Relaxed structures: F-43m GaAs(111)B on P63mc CdS(10-10)

4 cells of GaAs(111)B on 2 of CdS(10-10), with [10-1] along [1-21-3]; the film is strained by +3.9% and −2.3% in the plane and −0.2% along its normal. The learned potential PET-MAD placed the film on the substrate, for up to three pairs of terminations. DFT then relaxed up to 6 Å on each side of the interface, with the rest of the substrate held and the rest of the film rigid, and the same atoms of each slab alone.

The strained slab of F-43m GaAs(111)B alone (28 As and 28 Ga atoms), relaxed in r2SCAN+rVV10:
56
Lattice="4.1492 6.7608 0 -4.1492 6.7608 0 0 0 34.56" pbc="T T F"
Ga -0.014 10.016 6.834
As -0.013 5.529 7.783
As -1.966 8.969 8.058
As 1.939 8.968 8.057
As -0.013 12.173 8.113
Ga -0.013 1.077 8.529
Ga -1.94 4.516 8.915
Ga 1.913 4.516 8.915
Ga -0.013 7.652 8.937
As -0.011 1.112 11.13
As -2.082 4.486 11.341
As 2.059 4.486 11.341
As -0.011 7.858 11.354
Ga -0.011 3.409 12.091
Ga -2.086 6.79 12.091
Ga 2.064 6.79 12.091
Ga -0.011 10.17 12.091
As -0.011 3.375 14.539
As -2.085 6.755 14.539
As 2.064 6.755 14.539
As -0.011 10.136 14.539
Ga -0.011 5.663 15.346
Ga -2.086 9.043 15.346
Ga 2.063 9.043 15.346
Ga -0.011 12.424 15.346
As -0.011 5.628 17.795
As -2.086 9.009 17.795
As 2.064 9.009 17.795
As -0.011 12.389 17.795
Ga -0.011 1.156 18.602
Ga -2.086 4.536 18.602
Ga 2.063 4.536 18.602
Ga -0.011 7.917 18.602
As -0.011 1.121 21.05
As -2.086 4.502 21.05
As 2.064 4.502 21.05
As -0.011 7.882 21.05
Ga -0.011 3.409 21.857
Ga -2.086 6.79 21.857
Ga 2.064 6.79 21.857
Ga -0.011 10.17 21.857
As -0.012 3.446 24.294
As -2.087 6.835 24.306
As 2.063 6.811 24.301
As -0.011 10.205 24.295
Ga -0.014 5.734 25.146
Ga 2.063 9.114 25.074
Ga -0.011 12.495 25.149
Ga -2.087 9.139 25.151
As 0.176 5.623 27.634
As 2.057 9.141 27.569
As -2.092 9.505 27.621
As -0.212 12.382 27.636
Ga 0.16 1.227 27.713
Ga -2.092 4.84 27.7
Ga -0.195 7.989 27.714

The interface (28 As, 24 Cd, 28 Ga and 24 S atoms), relaxed in r2SCAN+rVV10:
104
Lattice="4.1492 6.7608 0 -4.1492 6.7608 0 0 0 57.6" pbc="T T F"
S -2.075 4.019 6.78
S 2.075 4.019 6.78
Cd -2.071 6.305 7.532
Cd 2.078 6.305 7.532
Cd 0 3.365 8.02
Cd 0 10.125 8.02
S 0.002 0.775 8.168
S 0.002 7.536 8.168
S 0 4.176 10.485
S 0 10.937 10.485
Cd 0 6.713 10.588
Cd 0 13.474 10.588
Cd -2.075 3.383 11.712
Cd 2.075 3.383 11.712
S -2.075 7.603 11.712
S 2.075 7.603 11.712
S -2.075 4.223 14.107
S 2.075 4.223 14.107
Cd -2.075 6.763 14.107
Cd 2.075 6.763 14.107
S 0 0.842 15.305
Cd 0 3.383 15.305
S 0 7.603 15.305
Cd 0 10.144 15.305
Cd 0 0.003 17.701
S 0 4.223 17.701
Cd 0 6.764 17.701
S 0 10.984 17.701
Cd -2.075 3.383 18.898
Cd 2.075 3.383 18.898
S -2.075 7.603 18.898
S 2.075 7.603 18.898
S -2.075 4.223 21.294
S 2.075 4.223 21.294
Cd -2.075 6.763 21.294
Cd 2.075 6.763 21.294
S 0 0.816 22.518
Cd 0 3.352 22.455
S 0 7.626 22.452
Cd 0 10.168 22.496
Cd 0.01 6.769 24.835
S 0.01 4.198 24.855
S 0.01 11.038 24.891
Cd 0.007 0.108 24.98
Cd -2.055 9.988 25.88
Cd 2.075 9.989 25.883
S -1.986 7.514 26.153
S 2.002 7.515 26.158
As 0.018 0.819 28.454
As -2.117 4.228 28.522
As 2.158 4.226 28.52
Ga 0.021 4.87 29.49
Ga 0.021 12.132 29.501
Ga -2.468 8.864 29.603
Ga 2.508 8.866 29.605
As 0.023 5.331 31.921
As -2.018 8.663 31.993
As 2.061 8.665 31.995
As 0.021 12.056 31.95
Ga 0.022 3.007 32.749
Ga -2.073 6.358 32.763
Ga 2.118 6.36 32.764
Ga 0.021 9.787 32.781
As 0.021 2.953 35.216
As -2.053 6.333 35.216
As 2.096 6.333 35.216
As 0.021 9.713 35.216
Ga 0.021 0.665 36.023
Ga -2.054 4.045 36.023
Ga 2.096 4.045 36.023
Ga 0.021 7.425 36.023
As 0.021 0.699 38.471
As -2.053 4.079 38.471
As 2.096 4.079 38.471
As 0.021 7.46 38.471
Ga 0.021 5.172 39.279
Ga -2.054 8.552 39.279
Ga 2.096 8.552 39.279
Ga 0.021 11.932 39.279
As 0.021 5.206 41.727
As -2.053 8.587 41.727
As 2.096 8.587 41.727
As 0.021 11.967 41.727
Ga 0.021 2.918 42.534
Ga -2.054 6.299 42.534
Ga 2.096 6.299 42.534
Ga 0.021 9.679 42.534
As 0.021 2.953 44.982
As -2.053 6.333 44.982
As 2.096 6.333 44.982
As 0.021 9.713 44.982
Ga 0.011 0.662 45.71
Ga -2.054 4.02 45.692
Ga 0.031 7.422 45.711
Ga 2.095 4.05 46.033
As 0.046 0.626 48.137
As -2.055 4.009 48.118
As -0.005 7.383 48.136
Ga 2.094 8.438 48.378
As 2.097 4.018 48.736
Ga -0.23 5.222 49.245
Ga 0.272 11.985 49.248
Ga -2.052 8.274 49.259
As -2.048 6.236 50.805

The strained slab of F-43m GaAs(111)B alone (28 As and 28 Ga atoms), relaxed in r2SCAN+rVV10:
56
Lattice="4.1492 6.7608 0 -4.1492 6.7608 0 0 0 35.84" pbc="T T F"
As 0.025 0.75 6.778
As -2.092 4.282 6.819
As 2.143 4.282 6.818
Ga 0.025 4.835 7.878
Ga -2.543 8.952 7.868
Ga 2.594 8.952 7.868
Ga 0.025 12.071 7.877
As -2.024 8.653 10.248
As 2.073 8.653 10.247
As 0.024 5.35 10.272
As 0.024 12.052 10.303
Ga 0.024 3.005 11.046
Ga -2.076 6.366 11.074
Ga 2.124 6.366 11.075
Ga 0.025 9.766 11.066
As 0.023 2.96 13.517
As -2.052 6.341 13.517
As 2.097 6.341 13.517
As 0.023 9.721 13.517
Ga 0.023 0.672 14.324
Ga -2.052 4.053 14.324
Ga 2.097 4.053 14.324
Ga 0.023 7.433 14.324
As 0.023 0.707 16.772
As -2.052 4.087 16.772
As 2.097 4.087 16.772
As 0.023 7.467 16.772
Ga 0.023 5.179 17.579
Ga -2.052 8.56 17.579
Ga 2.097 8.56 17.579
Ga 0.023 11.94 17.579
As 0.023 5.214 20.027
As -2.052 8.594 20.027
As 2.097 8.594 20.027
As 0.023 11.975 20.027
Ga 0.023 2.926 20.834
Ga -2.052 6.306 20.834
Ga 2.097 6.306 20.834
Ga 0.023 9.687 20.834
As 0.023 2.96 23.283
As -2.052 6.341 23.283
As 2.097 6.341 23.283
As 0.023 9.721 23.283
Ga 0.012 0.669 24.01
Ga -2.052 4.027 23.993
Ga 0.033 7.429 24.012
Ga 2.097 4.058 24.334
As 0.047 0.633 26.438
As -2.054 4.016 26.418
As -0.004 7.391 26.437
Ga 2.095 8.446 26.678
As 2.098 4.026 27.036
Ga -0.228 5.23 27.545
Ga 0.273 11.993 27.549
Ga -2.051 8.281 27.56
As -2.046 6.244 29.106
